Relaxed structures: K2GeCl6

One point defect at a time was put into K2GeCl6: K vacancy; H interstitial. The perfect cell has 36 atoms. Its lattice was held, and the atoms relaxed.

A neutral K vacancy in K2GeCl6 (I4/m), 36-atom cell, spin-polarized, relaxed in r2SCAN (VASP):
{"group": "I-4", "cell": {"a": 9.725, "c": 19.734}, "sites": [["Cl", "8g", 0.0105, 0.2457, 0.1273], ["Cl", "8g", 0.0106, 0.7519, 0.8727], ["Cl", "8g", 0.0164, 0.7443, 0.3743], ["Cl", "8g", 0.0164, 0.2533, 0.6257], ["Cl", "8g", 0.2435, 0.2436, 0.0093], ["Cl", "8g", 0.2484, 0.2485, 0.2427], ["Ge", "8g", 0.2486, 0.7514, 0.875], ["K", "2a", 0, 0, 0], ["K", "2c", 0, 0.5, 0.25], ["K", "2d", 0, 0.5, 0.75], ["K", "4e", 0, 0, 0.2556], ["K", "4f", 0, 0.5, 0.0004]]}

A neutral K vacancy in K2GeCl6 (I4/m), 36-atom cell, spin-polarized, relaxed in PBEsol (Quantum ESPRESSO):
{"group": "I-4", "cell": {"a": 9.652, "c": 19.791}, "sites": [["Cl", "8g", 0.008, 0.7539, 0.8722], ["Cl", "8g", 0.008, 0.2463, 0.1279], ["Cl", "8g", 0.0154, 0.2556, 0.6257], ["Cl", "8g", 0.0154, 0.7445, 0.3741], ["Cl", "8g", 0.2417, 0.2419, 0.0099], ["Cl", "8g", 0.248, 0.7518, 0.7574], ["Ge", "8g", 0.2477, 0.7523, 0.8747], ["K", "2a", 0, 0, 0], ["K", "2c", 0, 0.5, 0.25], ["K", "2d", 0, 0.5, 0.75], ["K", "4e", 0, 0, 0.2561], ["K", "4f", 0, 0.5, 0.5]]}

A neutral H interstitial in K2GeCl6 (I4/m), 36-atom cell, spin-polarized, relaxed in r2SCAN (VASP):
37
Lattice="6.8769 6.8769 0 -6.8769 6.8769 0 0 6.8769 9.867" pbc="T T T"
Cl 1.603 1.639 0.033
Cl 1.615 5.257 0.007
Ge -0.018 6.877 0.009
Ge 6.858 6.877 0.01
Cl 5.225 8.512 0.034
Cl 1.615 12.134 0.013
Cl -1.649 5.245 0.051
Cl -0.007 6.905 2.313
K -3.351 6.989 2.31
Cl -0.054 13.724 2.303
K 0.023 3.489 2.39
K 3.382 6.841 2.373
K -0.09 10.279 2.356
Cl -3.454 10.326 2.534
Cl 3.382 10.328 2.646
Cl 2.131 8.406 4.943
Cl -1.514 8.92 4.943
Cl 5.341 9.051 4.943
Ge 3.427 10.289 4.943
Ge -3.314 10.507 4.943
Cl 1.38 11.536 4.943
Cl -5.426 11.692 4.943
Cl 4.605 12.255 4.943
Cl -2.029 12.351 4.943
H 1.582 13.48 4.943
Cl 1.797 14.8 4.943
Cl 3.382 10.328 7.241
Cl -3.454 10.326 7.353
K -0.09 10.279 7.531
K -3.495 13.717 7.514
K 0.023 17.242 7.497
Cl -0.007 6.905 7.574
Cl -0.054 13.724 7.584
K 3.526 13.866 7.577
Cl 5.227 12.122 9.836
Cl -1.652 15.389 9.853
Cl 1.603 15.393 9.854

A neutral H interstitial in K2GeCl6 (I4/m), 36-atom cell, spin-polarized, relaxed in PBEsol (Quantum ESPRESSO):
37
Lattice="6.825 6.825 0 -6.825 6.825 0 0 6.825 9.8956" pbc="T T T"
Cl 1.599 1.645 0.018
Cl -5.203 5.205 0
Cl -1.65 5.182 0.041
Cl 1.622 5.205 0.02
Ge -0.022 6.822 0.016
Ge 6.803 6.822 0.004
Cl -1.663 8.455 -0.001
Cl 1.599 8.47 0.002
Cl 5.162 8.455 0.021
Cl -0.016 6.843 2.33
K -3.342 6.923 2.302
Cl -0.047 13.628 2.305
K 0.021 3.447 2.379
K 3.359 6.807 2.376
K -0.082 10.2 2.358
Cl -3.434 10.229 2.568
Cl 3.359 10.271 2.656
Cl 2.09 8.365 4.958
Cl -1.5 8.85 4.958
Cl 5.321 8.982 4.958
Ge 3.42 10.231 4.958
Ge -3.286 10.422 4.958
Cl -5.399 11.548 4.958
Cl 1.353 11.5 4.958
Cl 4.585 12.199 4.958
Cl -2.018 12.292 4.958
H 1.611 13.324 4.958
Cl 1.794 14.695 4.958
Cl -3.434 10.229 7.347
Cl 3.359 10.271 7.259
K -3.466 13.632 7.54
K 0.021 17.097 7.536
Cl -0.016 6.843 7.586
K -0.082 10.2 7.558
Cl -0.047 13.628 7.611
K 3.483 13.748 7.614
Cl 5.175 12.007 9.875
